Relaxed structures: R-3m CuGaO2(11-20) on Pnma TcP3(100)

2 cells of CuGaO2(11-20) on 4 of TcP3(100), with [1-10-1] along [010]; the film is strained by +4.5% and +3.8% in the plane and −2.4% along its normal. The learned potential PET-MAD placed the film on the substrate, for up to three pairs of terminations. DFT then relaxed up to 6 Å on each side of the interface, with the rest of the substrate held and the rest of the film rigid, and the same atoms of each slab alone.

The interface (30 Cu, 30 Ga, 60 O, 72 P and 24 Tc atoms), relaxed in r2SCAN+rVV10:
216
Lattice="-6.2111 0 0 -3.1055 -10.2587 0 0 0 57.6" pbc="T T F"
P -7 -7.811 7.196
P -3.894 -7.811 7.196
P -7 -2.682 7.196
P -3.894 -2.682 7.196
Tc -8.55 -9.377 8.098
Tc -5.444 -9.377 8.098
Tc -5.444 -4.248 8.098
Tc -2.339 -4.248 8.098
P -6.997 -6.006 8.413
P -3.892 -6.006 8.413
P -3.892 -0.877 8.413
P -0.786 -0.877 8.413
P -8.542 -8.403 10.085
P -5.436 -8.403 10.085
P -5.436 -3.274 10.085
P -2.331 -3.274 10.085
P -6.99 -6.889 10.458
P -3.885 -6.889 10.458
P -3.885 -1.76 10.458
P -0.779 -1.76 10.458
P -8.54 -9.338 12.085
P -5.435 -9.338 12.085
P -5.435 -4.209 12.085
P -2.329 -4.209 12.085
Tc -6.987 -5.895 12.575
Tc -3.882 -5.895 12.575
Tc -3.882 -0.766 12.575
Tc -0.776 -0.766 12.575
P -5.435 -7.582 13.441
P -2.329 -7.582 13.441
P -5.435 -2.452 13.441
P -2.329 -2.452 13.441
P -6.987 -10.146 14.771
P -3.882 -10.146 14.771
P -6.987 -5.017 14.771
P -3.882 -5.017 14.771
Tc -8.54 -8.46 15.636
Tc -5.435 -8.46 15.636
Tc -5.435 -3.33 15.636
Tc -2.329 -3.33 15.636
P -6.987 -6.774 16.126
P -3.882 -6.774 16.126
P -3.882 -1.644 16.126
P -0.776 -1.644 16.126
P -8.54 -9.505 17.749
P -5.435 -9.505 17.749
P -5.435 -4.376 17.749
P -2.329 -4.376 17.749
P -6.987 -5.883 18.133
P -3.882 -5.883 18.133
P -3.882 -0.754 18.133
P -0.776 -0.754 18.133
P -8.54 -8.614 19.757
P -5.435 -8.614 19.757
P -5.435 -3.485 19.757
P -2.329 -3.485 19.757
Tc -6.987 -6.928 20.247
Tc -3.882 -6.928 20.247
Tc -3.882 -1.799 20.247
Tc -0.776 -1.799 20.247
P -5.435 -5.242 21.112
P -2.329 -5.242 21.112
P -5.435 -0.113 21.112
P -2.329 -0.113 21.112
P -6.987 -7.807 22.442
P -3.882 -7.807 22.442
P -6.987 -2.677 22.442
P -3.882 -2.677 22.442
Tc -8.54 -9.493 23.308
Tc -5.435 -9.493 23.308
Tc -5.435 -4.364 23.308
Tc -2.329 -4.364 23.308
P -6.994 -6.053 23.812
P -3.879 -6.051 23.819
P -3.881 -0.923 23.792
P -0.774 -0.916 23.806
P -5.439 -8.452 25.381
P -5.428 -3.344 25.388
P -2.319 -3.34 25.401
P -8.55 -8.486 25.474
P -7.013 -6.952 25.84
P -3.878 -1.812 25.813
P -0.766 -1.825 25.827
P -3.868 -6.949 25.851
P -5.46 -9.462 27.306
P -5.431 -4.301 27.36
P -2.287 -4.267 27.385
P -8.556 -9.36 27.556
Tc -3.916 -0.866 27.849
Tc -6.944 -6.004 27.895
Tc -3.85 -5.942 27.891
Tc -0.8 -0.88 27.883
P -5.408 -7.646 28.492
P -5.481 -2.568 28.616
P -2.337 -2.514 28.689
P -2.321 -7.577 28.931
O -3.689 -4.966 30.191
O -6.354 -5.767 30.283
O -4.286 -0.877 30.281
Ga -4.019 -3.032 30.426
Ga -5.259 -8.473 30.536
Cu -1.885 -5.386 30.475
Cu -6.063 -0.392 30.496
O -1.628 0.001 30.481
Cu -8.51 -7.989 31.172
Ga -4.971 -5.537 31.582
O -6.699 -8.746 31.722
Ga -3.107 -0.52 31.746
O -4.271 -7.478 31.752
O -5.297 -3.503 31.818
O -2.741 -2.502 31.823
Cu -0.921 -3.041 31.871
O -5.041 -10.174 33.235
Ga -5.581 -8.088 33.218
O -6.088 -6.109 33.168
Cu -1.731 -5.556 33.177
O -3.57 -5.02 33.158
Ga -4.019 -3.036 33.243
O -4.469 -0.994 33.189
Cu -6.309 -0.473 33.253
O -6.837 -8.663 34.628
O -4.311 -7.587 34.632
Ga -4.793 -5.567 34.6
Ga -3.237 -0.438 34.628
Cu -2.467 -8.124 34.664
O -5.293 -3.551 34.66
Cu -0.919 -3.013 34.663
O -2.755 -2.472 34.658
O -5.087 -10.167 36.07
Ga -5.571 -8.136 36.07
O -6.054 -6.099 36.071
Cu -1.689 -5.565 36.072
O -3.534 -5.038 36.07
Ga -4.018 -3.006 36.07
O -4.501 -0.97 36.071
Cu -0.136 -0.436 36.072
O -6.831 -8.664 37.516
Cu -2.465 -8.13 37.516
O -4.311 -7.602 37.514
Ga -4.795 -5.571 37.514
O -5.278 -3.534 37.516
Cu -0.912 -3.001 37.516
O -2.758 -2.473 37.514
Ga -3.242 -0.442 37.514
O -5.087 -10.167 38.959
Ga -5.571 -8.136 38.959
O -6.054 -6.099 38.96
Cu -1.689 -5.565 38.96
O -3.534 -5.038 38.959
Ga -4.018 -3.006 38.959
O -4.501 -0.97 38.96
Cu -0.136 -0.436 38.96
O -6.831 -8.664 40.404
Cu -2.465 -8.13 40.405
O -4.311 -7.602 40.403
Ga -4.795 -5.571 40.403
O -5.278 -3.534 40.404
Cu -0.912 -3.001 40.405
O -2.758 -2.473 40.403
Ga -3.242 -0.442 40.403
O -5.087 -10.167 41.847
Ga -5.571 -8.136 41.847
O -6.054 -6.099 41.849
Cu -1.689 -5.565 41.849
O -3.534 -5.038 41.847
Ga -4.018 -3.006 41.847
O -4.501 -0.97 41.849
Cu -0.136 -0.436 41.849
O -6.831 -8.664 43.293
Cu -2.465 -8.13 43.293
O -4.311 -7.602 43.291
Ga -4.795 -5.571 43.291
O -5.278 -3.534 43.293
Cu -0.912 -3.001 43.293
O -2.758 -2.473 43.291
Ga -3.242 -0.442 43.291
O -5.087 -10.167 44.736
Ga -5.571 -8.136 44.736
O -6.054 -6.099 44.737
Cu -1.689 -5.565 44.738
O -3.534 -5.038 44.736
Ga -4.018 -3.006 44.736
O -4.501 -0.97 44.737
Cu -0.136 -0.436 44.738
O -6.84 -8.673 46.16
Cu -2.467 -8.137 46.16
O -4.303 -7.599 46.159
Ga -4.796 -5.57 46.204
O -5.287 -3.544 46.16
Cu -0.914 -3.008 46.16
O -2.75 -2.469 46.159
Ga -3.243 -0.441 46.204
O -5.092 -10.134 47.625
Ga -5.572 -8.137 47.564
O -6.051 -6.141 47.627
Cu -1.69 -5.573 47.616
O -3.539 -5.005 47.625
Ga -4.019 -3.008 47.564
O -4.498 -1.012 47.627
Cu -0.137 -0.444 47.616
Cu -2.467 -8.139 48.937
Cu -0.914 -3.01 48.937
O -6.891 -8.748 49.027
O -4.252 -7.529 49.027
O -5.339 -3.619 49.027
O -2.7 -2.399 49.027
Ga -4.798 -5.574 49.198
Ga -3.245 -0.444 49.198
Ga -5.573 -8.137 50.286
Cu -1.69 -5.572 50.325
Ga -4.02 -3.008 50.286
Cu -0.138 -0.443 50.325
O -5.013 -9.928 50.467
O -6.134 -6.35 50.469
O -3.461 -4.799 50.467
O -4.582 -1.22 50.469

The strained slab of R-3m CuGaO2(11-20) alone (30 Cu, 30 Ga and 60 O atoms), relaxed in r2SCAN+rVV10:
120
Lattice="-6.2111 0 0 -3.1055 -10.2587 0 0 0 33.6" pbc="T T F"
O -5.022 -9.955 6.727
O -6.132 -6.39 6.727
O -3.469 -4.825 6.727
O -4.58 -1.261 6.727
Ga -5.577 -8.173 6.931
Cu -7.906 -5.608 6.883
Ga -4.024 -3.043 6.931
Cu -6.354 -0.479 6.882
Ga -4.8 -5.608 8.011
Ga -3.248 -0.479 8.011
O -6.898 -8.782 8.179
O -4.256 -7.563 8.179
O -5.345 -3.653 8.179
O -2.703 -2.434 8.179
Cu -8.682 -8.173 8.264
Cu -7.13 -3.044 8.264
O -5.098 -10.169 9.576
Ga -5.576 -8.172 9.645
O -6.055 -6.176 9.575
Cu -7.905 -5.608 9.581
O -3.545 -5.04 9.576
Ga -4.023 -3.043 9.645
O -4.502 -1.046 9.576
Cu -6.353 -0.478 9.581
O -6.843 -8.713 11.042
O -4.309 -7.631 11.042
Ga -4.8 -5.608 11.003
O -5.29 -3.584 11.042
O -2.756 -2.502 11.042
Ga -3.247 -0.478 11.003
Cu -8.681 -8.173 11.056
Cu -7.128 -3.043 11.056
O -5.091 -10.204 12.467
Ga -5.575 -8.173 12.467
O -6.058 -6.136 12.468
Cu -7.904 -5.602 12.469
O -3.538 -5.075 12.467
Ga -4.022 -3.044 12.467
O -4.505 -1.007 12.468
Cu -6.351 -0.473 12.469
O -6.834 -8.701 13.913
Cu -8.68 -8.167 13.913
O -4.315 -7.64 13.911
Ga -4.799 -5.608 13.911
O -5.282 -3.572 13.913
Cu -7.127 -3.038 13.913
O -2.762 -2.51 13.911
Ga -3.246 -0.479 13.911
O -5.091 -10.204 15.356
Ga -5.575 -8.173 15.356
O -6.058 -6.136 15.357
Cu -7.904 -5.602 15.357
O -3.538 -5.075 15.356
Ga -4.022 -3.044 15.356
O -4.505 -1.007 15.357
Cu -6.351 -0.473 15.357
O -6.834 -8.701 16.801
Cu -8.68 -8.167 16.802
O -4.315 -7.64 16.8
Ga -4.799 -5.608 16.8
O -5.282 -3.572 16.801
Cu -7.127 -3.038 16.802
O -2.762 -2.51 16.8
Ga -3.246 -0.479 16.8
O -5.091 -10.204 18.244
Ga -5.575 -8.173 18.244
O -6.058 -6.136 18.246
Cu -7.904 -5.602 18.246
O -3.538 -5.075 18.244
Ga -4.022 -3.044 18.244
O -4.505 -1.007 18.246
Cu -6.351 -0.473 18.246
O -6.834 -8.701 19.69
Cu -8.68 -8.167 19.69
O -4.315 -7.64 19.689
Ga -4.799 -5.608 19.689
O -5.282 -3.572 19.69
Cu -7.127 -3.038 19.69
O -2.762 -2.51 19.689
Ga -3.246 -0.479 19.689
O -5.091 -10.204 21.133
Ga -5.575 -8.173 21.133
O -6.058 -6.136 21.134
Cu -7.904 -5.602 21.135
O -3.538 -5.075 21.133
Ga -4.022 -3.044 21.133
O -4.505 -1.007 21.134
Cu -6.351 -0.473 21.135
O -6.843 -8.71 22.557
Cu -8.682 -8.175 22.557
O -4.307 -7.636 22.556
Ga -4.8 -5.607 22.601
O -5.291 -3.581 22.557
Cu -7.129 -3.045 22.557
O -2.754 -2.506 22.556
Ga -3.247 -0.478 22.601
O -5.096 -10.171 24.022
Ga -5.575 -8.174 23.961
O -6.055 -6.178 24.024
Cu -7.905 -5.61 24.013
O -3.543 -5.042 24.022
Ga -4.023 -3.045 23.961
O -4.502 -1.049 24.024
Cu -6.352 -0.481 24.013
Cu -8.682 -8.176 25.334
Cu -7.129 -3.047 25.334
O -6.895 -8.786 25.424
O -4.256 -7.566 25.424
O -5.343 -3.656 25.424
O -2.704 -2.436 25.424
Ga -4.802 -5.611 25.595
Ga -3.249 -0.481 25.595
Ga -5.577 -8.174 26.683
Cu -7.905 -5.61 26.721
Ga -4.024 -3.045 26.683
Cu -6.353 -0.48 26.721
O -5.017 -9.966 26.864
O -6.138 -6.387 26.866
O -3.464 -4.836 26.864
O -4.585 -1.257 26.866
